Relaxed structures from a DFT study of interstitial H in amorphous In-Ga-Zn oxide (In:Ga:Zn = 10:1:1)

They can include metastable forms and reference structures, such as a clean host or a free molecule. Learned potentials proposed many of the starting structures, and made any amorphous part.

A periodic cell (Ga6HIn60O105Zn6, charge -1), relaxed in HSE06:
178
Lattice="13.3122 0 0 0 13.3122 0 0 0 13.3122" pbc="T T T"
In 12.09 8.8 0.25
In 2.228 2.793 0.406
Zn 7.113 6.014 0.489
O 2.919 0.75 0.608
O 10.008 8.161 0.723
In 10.016 3.667 0.812
In 7.563 12.605 0.812
O 6.466 4.129 0.904
O 9.128 5.579 0.86
O 1.189 11.724 0.865
O 3.689 4.131 1.036
In 8.04 8.847 0.985
O 5.837 9.224 0.981
O 6.245 0.945 1.12
O 11.025 1.725 1.096
In 2.768 6.121 1.054
O 3.338 8.127 1.207
Zn 5.118 11.006 1.235
Zn 12.966 1.946 1.266
In 12.385 12.212 1.251
Ga 7.329 2.505 1.366
In 1.975 9.775 1.368
O 11.835 4.685 1.526
O 8.164 10.752 1.604
O 11.917 10.317 1.748
O 12.468 7.528 1.919
In 10.717 6.543 1.977
O 3.47 11.12 2.166
O 0.223 0.327 2.259
O 1.229 2.812 2.281
O 7.162 7.267 2.251
O 8.868 2.898 2.475
In 5.077 7.967 2.494
In 2.253 12.922 2.461
In 5.29 4.336 2.723
O 1.459 5.774 2.652
O 8.207 13.301 2.722
O 4.251 6.151 2.932
In 10.002 1.157 2.986
O 6.367 2.559 3.104
O 5.92 11.81 3.107
O 11.106 12.664 3.067
In 13.156 4.207 3.155
O 1.342 9.276 3.305
In 5.851 0.585 3.517
O 3.743 0.65 3.574
In 0.374 7.475 3.598
In 8.053 11.353 3.57
O 9.705 6.296 3.749
Ga 7.893 6.426 3.701
In 11.425 10.431 3.738
O 11.77 2.371 3.909
O 3.839 3.911 4.122
Ga 2.733 5.416 4.06
In 2.467 2.399 4.176
O 6.919 4.949 4.198
O 9.471 9.827 4.17
In 4.288 10.987 4.186
In 12.707 0.369 4.279
O 4.846 9.001 4.266
O 12.534 5.846 4.448
O 2.338 11.648 4.537
O 1.32 0.82 4.745
In 7.775 2.916 4.699
O 1.249 4.068 4.718
O 12.372 8.859 4.856
O 9.302 1.32 5.008
O 2.249 6.925 4.989
O 12.745 11.608 4.951
In 0.986 10.137 5.209
O 7.498 7.346 5.265
O 6.484 1.201 5.465
In 10.71 5.57 5.451
O 7.659 11.573 5.53
O 9.387 3.944 5.812
In 8.852 8.77 5.82
In 3.954 8.008 5.866
In 2.791 13.186 5.895
In 11.028 2.423 5.972
O 4.626 11.768 6.171
O 12.135 0.69 6.313
O 3.291 1.851 6.261
H 2.707 4.93 6.311
In 0.662 5.349 6.265
In 6.722 5.681 6.343
In 8.725 13.212 6.447
O 2.526 9.375 6.526
O 10.205 7.295 6.622
O 6.865 3.573 6.655
O 11.913 4.302 6.673
O 4.902 6.423 6.719
In 5.25 2.248 6.888
In 11.997 8.498 6.942
O 0.296 7.247 7.028
In 6.484 10.816 7.136
O 10.242 11.815 7.051
In 12.315 12.012 7.056
O 0.066 10.146 7.227
O 5.059 9.254 7.551
O 8.14 9.526 7.565
O 9.732 1.603 7.683
Zn 2.286 2.89 7.665
Zn 3.505 5.37 7.654
O 2.173 12.398 7.742
In 3.581 10.839 7.842
In 8.634 3.42 7.901
O 1.017 4.286 8.001
O 7.549 12.477 8.027
O 7.977 5.557 8.07
O 4.164 3.63 8.163
In 1.489 8.443 8.21
In 9.755 6.458 8.661
O 11.114 9.316 8.66
In 9.553 10.68 8.652
O 5.399 1.353 8.774
O 2.865 6.793 8.826
In 12.401 4.44 8.862
O 11.765 6.512 8.991
O 12.617 12.765 9.05
O 10.204 4.305 9.138
In 11.068 1.004 9.227
O 5.194 11.631 9.171
Ga 6.267 13.152 9.16
O 2.261 1.832 9.318
O 2.894 9.622 9.393
O 12.524 2.432 9.518
In 4.499 8.09 9.456
In 1.386 13.203 9.473
O 6.362 7.185 9.67
O 7.782 3.198 9.836
In 6.886 5.196 9.986
In 4.208 2.649 10.058
O 10.224 12.366 10.061
O 0.626 8.068 10.154
O 9.474 7.654 10.358
In 11.787 8.126 10.359
O 8.283 10.497 10.359
O 5.041 4.624 10.623
O 7.195 0.041 10.746
O 0.308 4.767 10.669
In 1.78 6.277 10.748
In 7.549 8.572 10.664
O 9.935 1.827 10.837
In 0.893 2.664 10.848
Ga 9.602 3.728 10.832
O 1.013 11.372 10.877
In 12.192 11.654 10.952
Ga 8.604 12.187 10.992
O 5.577 9.293 11.08
In 4.798 11.212 11.229
Zn 7.418 1.951 11.336
O 3.243 7.678 11.313
In 1.797 9.434 11.349
O 0.856 0.637 11.353
O 8.447 5.155 11.385
O 3.715 12.993 11.373
O 11.694 9.775 11.645
O 2.895 3.165 11.732
O 5.509 2.252 11.855
O 10.826 4.15 12.221
O 11.739 6.918 12.249
In 9.625 6.641 12.318
O 3.364 10.32 12.53
In 1.944 12.583 12.457
In 10.31 0.923 12.63
In 4.902 4.275 12.629
O 7.703 7.694 12.598
In 12.769 5.015 12.701
In 4.621 8.314 12.74
O 9.021 12.597 12.718
O 11.866 12.824 12.667
O 1.457 5.797 12.821
In 4.805 0.631 12.923
O 0.248 2.974 12.983
O 5.803 11.997 13.028
O 8.467 2.249 13.122
O 0.818 9.014 13.151
O 5.156 6.333 13.307

A periodic cell (Ga6HIn60O105Zn6, charge -1), relaxed in r2SCAN:
178
Lattice="13.3122 0 0 0 13.3122 0 0 0 13.3122" pbc="T T T"
In 12.04 8.799 0.228
Zn 7.09 5.891 0.346
In 2.227 2.746 0.426
O 2.961 0.716 0.642
O 9.96 8.118 0.7
In 10.022 3.646 0.815
O 6.429 4.07 0.891
O 9.116 5.534 0.865
O 1.183 11.717 0.887
In 7.566 12.47 0.941
In 7.963 8.759 0.964
O 5.815 9.25 0.969
O 10.992 1.713 1.108
O 3.673 4.103 1.085
In 2.783 6.113 1.077
O 6.291 0.904 1.182
Zn 12.934 1.97 1.213
O 3.36 8.139 1.167
Zn 5.017 11.008 1.181
In 12.406 12.214 1.195
Ga 7.316 2.49 1.383
In 1.946 9.758 1.387
O 11.835 4.663 1.548
O 8.315 10.636 1.633
O 12.42 7.474 1.846
O 11.981 10.303 1.752
In 10.649 6.514 2.004
O 6.996 7.054 1.996
O 0.207 0.392 2.159
O 3.43 11.105 2.178
O 1.279 2.829 2.308
O 8.858 2.873 2.501
In 5.077 8.002 2.534
In 2.251 12.94 2.514
In 5.348 4.403 2.747
O 1.448 5.804 2.714
O 4.189 6.17 2.933
O 8.152 13.164 2.872
In 9.934 1.066 2.967
O 5.925 11.66 3.036
O 11.162 12.691 3.025
O 6.381 2.581 3.192
In 13.167 4.144 3.204
O 1.437 9.153 3.342
In 6.023 0.481 3.548
In 0.267 7.479 3.532
O 3.899 0.57 3.635
Ga 7.784 6.741 3.637
In 7.931 10.917 3.643
In 11.459 10.534 3.733
O 9.603 6.444 3.8
O 11.839 2.453 3.924
In 2.587 2.397 4.129
Ga 2.75 5.389 4.071
O 7.505 8.548 4.086
In 12.745 0.438 4.214
O 3.936 3.936 4.213
O 6.91 5.198 4.222
In 4.291 10.942 4.184
O 4.633 8.916 4.32
O 12.483 5.831 4.419
O 1.445 0.733 4.483
O 2.334 11.577 4.539
O 9.681 10.106 4.564
In 7.87 3 4.65
O 1.333 4.047 4.794
O 12.411 8.877 4.816
O 12.81 11.677 4.934
O 9.372 1.361 4.987
In 0.969 10.108 5.21
O 2.265 6.653 5.302
In 10.662 5.621 5.447
O 6.635 1.083 5.542
O 7.467 11.539 5.527
O 9.432 3.971 5.82
In 8.704 8.732 5.793
In 2.817 13.143 5.841
In 11.069 2.439 5.989
H 7.61 7.068 6.032
In 3.894 7.936 5.99
O 3.289 1.814 6.216
In 0.578 5.454 6.197
O 4.589 11.739 6.189
O 12.318 0.788 6.287
In 8.56 13.223 6.309
In 6.618 5.618 6.409
O 6.886 3.528 6.583
O 10.147 7.318 6.628
O 2.461 9.35 6.562
O 11.972 4.369 6.718
O 4.712 6.206 6.742
In 5.281 2.189 6.826
In 11.89 8.603 6.906
O 0.177 7.316 7.038
O 10.218 12.004 7.045
In 12.305 12.093 7.018
O 0.011 10.197 7.235
In 6.426 10.78 7.192
Zn 2.284 2.81 7.598
O 4.992 9.173 7.568
O 8.086 9.501 7.606
O 9.775 1.654 7.657
O 2.127 12.426 7.713
In 3.516 10.839 7.834
In 8.627 3.396 7.927
O 1.365 4.482 7.862
Zn 3.386 5.302 7.913
O 4.161 3.58 8.07
O 7.606 12.447 8.053
O 7.924 5.465 8.155
In 1.375 8.504 8.237
In 9.714 6.438 8.642
In 9.469 10.81 8.584
O 5.41 1.318 8.734
O 11.037 9.404 8.659
In 12.428 4.509 8.856
O 2.792 6.858 8.856
O 11.738 6.539 8.987
O 12.588 12.812 9.047
O 5.222 11.597 9.112
In 11.067 1.043 9.215
O 10.208 4.312 9.166
Ga 6.303 13.135 9.155
O 2.248 1.847 9.286
O 12.599 2.478 9.418
O 2.845 9.673 9.418
In 4.45 8.124 9.481
In 1.365 13.202 9.484
O 6.302 7.168 9.672
O 7.771 3.154 9.866
In 4.202 2.573 10.024
In 6.828 5.168 10.021
O 10.18 12.398 10.092
O 0.564 8.112 10.185
In 11.71 8.169 10.337
O 9.452 7.619 10.356
O 8.24 10.506 10.352
O 4.943 4.581 10.548
O 0.329 4.783 10.63
In 7.535 8.57 10.611
O 7.168 0.029 10.776
O 9.975 1.854 10.844
Ga 9.571 3.734 10.848
In 1.741 6.344 10.79
In 0.895 2.675 10.859
O 0.961 11.4 10.854
In 12.133 11.657 10.913
O 5.548 9.31 11.087
Ga 8.575 12.16 11.05
In 4.808 11.246 11.204
O 3.209 7.753 11.344
O 3.778 13.073 11.316
O 0.917 0.657 11.393
Zn 7.42 1.934 11.368
In 1.765 9.483 11.368
O 8.358 5.11 11.465
O 11.622 9.797 11.658
O 2.903 3.134 11.751
O 5.519 2.247 11.854
O 10.81 4.206 12.211
O 11.734 6.934 12.222
In 9.613 6.61 12.317
O 7.631 7.65 12.536
O 3.281 10.514 12.517
In 2.015 12.537 12.464
In 10.268 0.897 12.635
In 4.809 4.211 12.594
O 11.855 12.846 12.626
In 12.751 5.051 12.734
In 4.682 8.247 12.737
O 1.445 5.801 12.843
O 8.982 12.571 12.78
In 4.858 0.617 12.952
O 0.234 3.004 12.982
O 5.829 11.975 13.033
O 8.466 2.246 13.13
O 5.078 6.241 13.213
O 0.792 8.997 13.158

A periodic cell (Ga6HIn60O105Zn6, charge -1), relaxed in HSE06:
178
Lattice="13.3122 0 0 0 13.3122 0 0 0 13.3122" pbc="T T T"
In 12.045 8.818 0.219
In 2.203 2.827 0.413
Zn 7.107 5.985 0.468
O 2.877 0.781 0.606
O 9.97 8.177 0.704
In 9.992 3.651 0.797
O 9.093 5.563 0.807
In 7.515 12.594 0.78
O 6.405 4.109 0.883
O 1.175 11.712 0.889
In 7.989 8.857 0.962
O 5.787 9.236 0.987
O 6.212 0.948 1.091
O 10.99 1.706 1.092
O 3.621 4.209 1.056
Zn 12.928 1.981 1.248
In 2.628 6.139 1.182
O 3.322 8.095 1.201
Zn 5.039 11.009 1.198
In 12.375 12.194 1.228
Ga 7.295 2.507 1.353
In 1.949 9.745 1.395
O 11.798 4.657 1.563
O 8.142 10.758 1.582
O 12.415 7.425 1.768
O 11.97 10.289 1.785
In 10.617 6.522 1.939
O 0.181 0.361 2.193
O 7.111 7.244 2.171
O 3.418 11.108 2.175
O 1.205 2.89 2.299
O 8.849 2.893 2.46
In 5.062 7.957 2.507
In 2.213 12.935 2.484
In 5.293 4.364 2.735
O 8.153 13.294 2.695
O 1.447 5.929 2.917
In 9.949 1.134 2.959
O 4.192 6.159 3.002
O 11.09 12.666 3.037
O 6.36 2.564 3.09
O 5.882 11.793 3.09
In 13.087 4.166 3.244
O 1.376 9.117 3.358
In 5.85 0.583 3.492
In 0.073 7.534 3.531
O 3.753 0.635 3.553
In 7.992 11.347 3.558
O 9.637 6.439 3.728
Ga 7.807 6.534 3.725
In 11.36 10.522 3.749
O 11.8 2.386 3.909
In 2.464 2.388 4.149
O 6.89 4.99 4.141
In 12.696 0.374 4.236
O 3.866 3.865 4.157
Ga 2.776 5.384 4.184
O 9.439 9.893 4.17
In 4.267 10.972 4.183
O 4.689 8.969 4.257
O 12.399 5.84 4.447
O 2.317 11.601 4.546
O 1.356 0.74 4.581
In 7.76 2.921 4.696
O 1.258 4.057 4.805
O 12.296 8.906 4.816
O 12.755 11.626 4.927
O 9.312 1.245 4.976
O 7.206 7.696 5.039
In 0.989 10.096 5.204
O 6.441 1.234 5.437
In 10.513 5.596 5.477
O 7.613 11.61 5.524
O 9.444 3.769 5.785
O 2.669 6.31 5.756
In 8.771 8.776 5.78
H 8.6 5.928 5.911
In 2.783 13.162 5.87
In 11.038 2.392 5.969
In 4.173 8.011 6.012
O 3.227 1.831 6.236
In 0.484 5.403 6.211
O 4.596 11.766 6.167
O 12.222 0.719 6.293
In 6.868 5.743 6.363
In 8.735 13.199 6.442
O 2.569 9.302 6.51
O 6.891 3.58 6.659
O 11.87 4.373 6.686
O 10.208 7.433 6.654
In 5.212 2.312 6.818
O 5.093 6.439 6.938
O 0.29 7.351 6.875
In 11.968 8.575 6.949
O 10.266 11.822 7.029
In 12.342 12.036 7.039
O 0.092 10.173 7.183
In 6.485 10.87 7.157
Zn 3.47 5.458 7.537
Zn 2.219 2.864 7.635
O 5.09 9.289 7.589
O 8.14 9.571 7.556
O 9.759 1.583 7.686
O 2.155 12.411 7.737
In 3.555 10.835 7.834
In 8.636 3.39 7.927
O 1.127 4.42 7.894
O 4.046 3.698 8.008
O 7.523 12.546 8.025
O 7.985 5.5 8.229
In 1.507 8.402 8.181
In 9.568 10.692 8.64
O 5.369 1.441 8.732
In 9.765 6.44 8.664
O 11.205 9.436 8.71
In 12.437 4.472 8.835
O 2.85 6.803 8.825
O 11.791 6.549 8.926
O 12.625 12.781 9.041
O 10.251 4.288 9.148
Ga 6.223 13.226 9.139
In 11.108 1.03 9.222
O 5.16 11.693 9.151
O 2.26 1.866 9.317
O 12.609 2.454 9.42
O 2.89 9.621 9.393
In 4.489 8.072 9.483
In 1.4 13.21 9.486
O 6.35 7.2 9.716
O 7.824 3.172 9.89
In 4.175 2.722 9.996
In 6.885 5.207 10.03
O 10.211 12.381 10.042
O 0.623 8.07 10.139
O 9.485 7.694 10.317
In 11.784 8.14 10.341
O 8.254 10.535 10.318
O 5.015 4.624 10.577
In 7.538 8.616 10.632
O 7.151 0.076 10.732
O 0.311 4.783 10.653
O 10.025 1.832 10.839
Ga 9.607 3.72 10.832
In 1.762 6.287 10.781
In 0.884 2.679 10.859
O 0.99 11.38 10.883
In 12.162 11.645 10.916
Ga 8.571 12.225 10.947
O 5.546 9.315 11.077
In 4.753 11.222 11.206
O 3.219 7.67 11.326
O 0.841 0.655 11.351
Zn 7.359 1.972 11.37
O 8.466 5.165 11.392
In 1.779 9.441 11.351
O 3.654 12.994 11.362
O 11.675 9.781 11.646
O 2.871 3.236 11.73
O 5.443 2.277 11.836
O 10.835 4.124 12.228
O 11.708 6.921 12.204
In 9.593 6.692 12.286
O 3.34 10.321 12.535
In 1.901 12.585 12.475
In 10.294 0.899 12.624
In 4.829 4.309 12.613
O 7.697 7.748 12.552
O 11.847 12.795 12.65
In 12.723 5.031 12.718
In 4.617 8.297 12.74
O 8.976 12.601 12.687
In 4.758 0.648 12.901
O 1.389 5.81 12.886
O 0.232 2.99 12.979
O 5.747 12.009 13.009
O 8.442 2.247 13.108
O 5.213 6.33 13.232
O 0.795 9.014 13.161

A periodic cell (Ga6HIn60O105Zn6, charge -1), relaxed in r2SCAN:
178
Lattice="13.3122 0 0 0 13.3122 0 0 0 13.3122" pbc="T T T"
O 5.135 6.283 0.059
In 12.051 8.816 0.248
In 2.209 2.787 0.388
Zn 7.102 5.974 0.503
O 2.907 0.735 0.589
O 9.991 8.155 0.728
In 9.997 3.653 0.782
O 6.466 4.052 0.765
In 7.462 12.513 0.771
O 6.246 0.922 0.931
O 9.074 5.563 0.872
Zn 4.809 10.938 0.934
In 8.012 8.846 1.017
O 5.809 9.25 1.013
O 1.163 11.691 0.951
O 10.992 1.705 1.074
O 3.686 4.106 1.093
Zn 12.933 1.931 1.164
In 2.779 6.087 1.212
Ga 7.338 2.433 1.283
O 3.347 8.092 1.298
In 12.342 12.155 1.26
In 1.915 9.715 1.488
O 11.798 4.649 1.566
O 8.271 10.759 1.568
O 12.438 7.401 1.784
O 12.013 10.243 1.876
In 10.625 6.512 1.994
O 0.122 0.371 2.172
O 3.423 11.086 2.203
O 1.258 2.858 2.27
O 7.15 7.279 2.277
O 8.859 2.888 2.424
In 2.206 12.952 2.532
In 5.315 4.197 2.59
In 5.097 7.963 2.562
O 8.154 13.31 2.676
O 1.365 5.891 2.823
In 9.962 1.135 2.945
O 6.392 2.443 2.993
O 4.321 6.073 3.061
O 5.943 11.765 3.079
O 11.062 12.626 3.107
In 13.058 4.059 3.227
In 5.907 0.514 3.545
O 1.407 9.059 3.46
In 8.029 11.347 3.545
O 3.806 0.623 3.599
H 1.902 5.585 3.57
In 0.023 7.557 3.587
Ga 7.829 6.402 3.75
O 9.662 6.415 3.812
In 11.331 10.519 3.832
O 11.755 2.364 3.892
O 6.95 4.841 3.956
O 9.386 9.795 4.146
In 2.499 2.458 4.151
In 4.324 10.96 4.166
In 12.709 0.374 4.255
O 4.178 3.694 4.347
O 12.461 5.818 4.422
O 4.872 8.962 4.359
O 1.409 0.694 4.45
In 7.776 2.958 4.636
O 2.344 11.533 4.571
O 1.094 3.837 4.828
Ga 4.204 5.459 4.894
O 12.217 8.884 4.897
O 9.339 1.368 4.969
O 12.792 11.613 4.981
O 7.385 7.287 5.33
In 1.002 10.066 5.288
O 6.529 1.238 5.461
In 10.656 5.604 5.494
O 7.669 11.703 5.508
O 9.416 3.948 5.804
O 2.778 6.188 5.81
In 8.788 8.725 5.806
In 2.808 13.151 5.829
In 11.069 2.451 5.978
In 0.658 5.379 6.12
In 4.235 8.08 6.148
O 4.631 11.832 6.143
O 3.176 1.827 6.243
O 12.27 0.754 6.311
In 8.749 13.302 6.425
In 6.467 5.742 6.537
O 6.863 3.624 6.625
O 2.598 9.316 6.59
In 5.19 2.332 6.731
O 11.955 4.36 6.691
O 10.155 7.317 6.663
O 0.396 7.352 6.78
In 11.975 8.451 7.047
O 10.304 11.906 7.004
In 6.529 10.956 7.123
In 12.396 12.044 7.08
O 0.099 10.114 7.271
O 8.159 9.598 7.535
Zn 2.195 2.844 7.611
O 4.91 6.713 7.604
O 5.174 9.408 7.583
O 9.79 1.664 7.662
O 2.139 12.408 7.723
Zn 3.275 5.467 7.786
In 3.599 10.88 7.849
In 8.634 3.466 7.869
O 1.218 4.472 7.911
O 4.053 3.726 7.969
O 7.956 5.578 8.088
O 7.617 12.578 8.054
In 1.471 8.468 8.252
In 9.552 10.786 8.602
O 5.393 1.471 8.663
In 9.74 6.492 8.69
O 11.14 9.449 8.707
In 12.476 4.565 8.812
O 11.822 6.68 8.832
O 2.658 6.818 8.998
O 10.254 4.396 9.139
O 5.208 11.76 9.111
O 12.675 12.803 9.069
Ga 6.276 13.289 9.117
In 11.152 1.062 9.192
O 2.27 1.89 9.315
O 12.628 2.523 9.367
In 4.535 7.974 9.465
O 2.994 9.658 9.465
In 1.497 13.199 9.538
O 7.831 3.204 9.831
O 6.447 7.202 9.84
In 4.192 2.747 9.935
In 6.903 5.205 10.004
O 10.222 12.436 10.045
O 0.587 8.164 10.212
O 8.261 10.564 10.312
O 9.521 7.695 10.391
In 11.757 8.204 10.38
O 4.988 4.686 10.537
O 7.174 0.131 10.726
O 0.268 4.826 10.683
In 7.581 8.654 10.723
O 10.077 1.888 10.814
In 0.872 2.712 10.838
Ga 9.634 3.753 10.817
In 1.726 6.334 10.882
O 1.01 11.381 10.924
In 12.173 11.675 10.925
Ga 8.571 12.249 10.951
O 5.562 9.304 11.093
In 4.71 11.187 11.099
Zn 7.388 2.013 11.341
O 3.579 12.969 11.268
O 0.833 0.685 11.371
O 8.457 5.151 11.402
O 3.24 7.696 11.404
In 1.828 9.458 11.413
O 5.45 2.279 11.732
O 2.886 3.256 11.733
O 11.638 9.836 11.704
O 10.825 4.233 12.226
O 11.748 6.953 12.226
In 9.62 6.641 12.331
In 1.872 12.597 12.527
In 10.284 0.892 12.599
In 4.836 4.275 12.567
O 7.668 7.687 12.63
O 3.394 10.361 12.629
O 8.972 12.59 12.694
O 11.868 12.812 12.675
In 4.77 0.62 12.785
In 12.744 5.057 12.774
In 4.679 8.268 12.772
O 5.735 11.967 12.902
O 8.493 2.262 13.038
O 0.215 2.997 12.962
O 1.447 5.773 12.962
O 0.814 8.997 13.206

A periodic cell (Ga6HIn60O105Zn6, charge -1), relaxed in HSE06:
178
Lattice="13.3122 0 0 0 13.3122 0 0 0 13.3122" pbc="T T T"
O 5.17 6.289 0.03
In 12.046 8.819 0.252
In 2.206 2.81 0.389
Zn 7.105 5.968 0.521
O 2.885 0.768 0.58
O 9.985 8.16 0.738
In 7.477 12.529 0.737
In 9.998 3.643 0.774
O 6.449 4.04 0.763
O 9.087 5.561 0.843
O 6.258 0.918 0.895
O 1.176 11.703 0.946
In 8.006 8.836 1.03
O 5.796 9.215 1.034
Zn 4.834 10.917 0.963
O 10.999 1.693 1.067
O 3.668 4.142 1.076
Zn 12.934 1.946 1.189
In 2.733 6.086 1.224
Ga 7.341 2.424 1.272
O 3.332 8.065 1.314
In 12.353 12.17 1.271
In 1.928 9.72 1.486
O 11.794 4.649 1.574
O 8.197 10.752 1.56
O 12.407 7.418 1.798
O 11.98 10.269 1.859
In 10.613 6.505 1.979
O 0.142 0.365 2.187
O 3.422 11.09 2.206
O 1.233 2.883 2.263
O 7.161 7.272 2.291
O 8.865 2.878 2.393
In 2.203 12.959 2.531
In 5.305 4.18 2.588
In 5.094 7.933 2.567
O 8.199 13.309 2.61
In 9.964 1.147 2.949
O 1.372 5.931 2.857
O 6.393 2.424 2.968
O 4.34 6.062 3.071
O 5.933 11.807 3.122
O 11.082 12.646 3.117
In 13.051 4.072 3.238
O 1.355 9.093 3.45
O 3.765 0.668 3.545
In 8.043 11.394 3.517
In 5.85 0.539 3.567
H 1.929 5.671 3.601
In 13.308 7.575 3.586
Ga 7.832 6.367 3.754
O 9.669 6.399 3.803
In 11.341 10.526 3.824
O 11.751 2.361 3.894
O 6.973 4.799 3.9
In 2.478 2.463 4.167
O 9.39 9.842 4.153
In 4.314 10.968 4.17
In 12.712 0.376 4.261
O 4.144 3.7 4.31
O 4.838 8.966 4.334
O 12.467 5.83 4.433
O 1.401 0.702 4.489
O 2.345 11.551 4.572
In 7.742 2.951 4.657
O 1.064 3.825 4.83
Ga 4.246 5.449 4.916
O 12.191 8.882 4.895
O 9.31 1.378 4.971
O 12.788 11.608 4.982
O 7.423 7.256 5.335
In 1.019 10.085 5.29
O 6.451 1.306 5.438
In 10.658 5.59 5.487
O 7.711 11.822 5.455
O 9.41 3.946 5.807
O 2.785 6.161 5.808
In 8.836 8.681 5.762
In 2.801 13.157 5.853
In 11.058 2.456 5.967
In 0.669 5.376 6.114
O 4.617 11.891 6.114
In 4.264 8.118 6.152
O 12.226 0.739 6.298
O 3.183 1.829 6.253
In 8.825 13.309 6.462
In 6.43 5.764 6.573
O 2.608 9.315 6.595
O 6.867 3.633 6.662
O 11.944 4.348 6.679
O 10.185 7.296 6.663
In 5.184 2.352 6.77
O 0.398 7.339 6.808
In 11.996 8.447 7.03
In 6.587 11.003 7.003
O 10.318 11.906 7.054
In 12.395 12.037 7.074
O 0.102 10.116 7.247
O 5.246 9.508 7.448
O 8.214 9.647 7.429
Zn 2.198 2.841 7.633
O 9.802 1.668 7.67
O 4.878 6.805 7.654
O 2.182 12.393 7.748
Zn 3.274 5.486 7.765
In 8.636 3.474 7.873
O 1.191 4.456 7.893
In 3.657 10.877 7.855
O 4.042 3.738 7.993
O 7.564 12.604 8.006
O 7.952 5.593 8.105
In 1.498 8.447 8.25
In 9.579 10.727 8.603
O 5.384 1.478 8.686
In 9.754 6.473 8.698
O 11.161 9.407 8.691
In 12.479 4.546 8.798
O 11.82 6.646 8.865
O 2.618 6.771 9.032
O 10.257 4.377 9.128
O 12.684 12.792 9.06
Ga 6.248 13.274 9.116
In 11.171 1.054 9.19
O 5.157 11.778 9.177
O 2.276 1.879 9.334
O 12.637 2.516 9.362
O 3.027 9.598 9.433
In 4.488 7.896 9.55
In 1.494 13.191 9.53
O 7.863 3.206 9.848
O 6.427 7.186 9.878
In 4.191 2.755 9.951
In 6.94 5.206 10.027
O 10.245 12.399 10.033
O 0.593 8.176 10.213
O 8.268 10.546 10.282
O 9.509 7.705 10.368
In 11.764 8.186 10.378
O 5.042 4.659 10.554
O 7.197 0.117 10.694
O 0.259 4.81 10.684
In 7.56 8.652 10.724
O 10.112 1.86 10.811
In 0.872 2.706 10.838
Ga 9.656 3.729 10.812
In 1.681 6.332 10.897
O 1.017 11.375 10.936
In 12.181 11.668 10.937
Ga 8.588 12.236 10.919
O 5.552 9.287 11.113
In 4.711 11.171 11.142
O 0.813 0.677 11.343
Zn 7.367 1.995 11.335
O 3.561 12.931 11.338
O 8.516 5.166 11.378
O 3.22 7.663 11.423
In 1.825 9.455 11.423
O 5.426 2.257 11.739
O 2.881 3.277 11.731
O 11.66 9.818 11.691
O 10.846 4.169 12.232
O 11.729 6.942 12.228
In 9.611 6.677 12.324
In 1.834 12.635 12.531
In 10.287 0.885 12.601
In 4.839 4.281 12.572
O 7.694 7.716 12.626
O 3.415 10.279 12.639
O 8.977 12.584 12.663
O 11.866 12.792 12.684
In 4.75 0.614 12.806
In 12.726 5.03 12.763
In 4.655 8.264 12.79
O 5.727 11.962 12.923
O 8.498 2.258 13.02
O 0.23 2.986 12.956
O 1.404 5.784 12.974
O 0.807 9.018 13.22
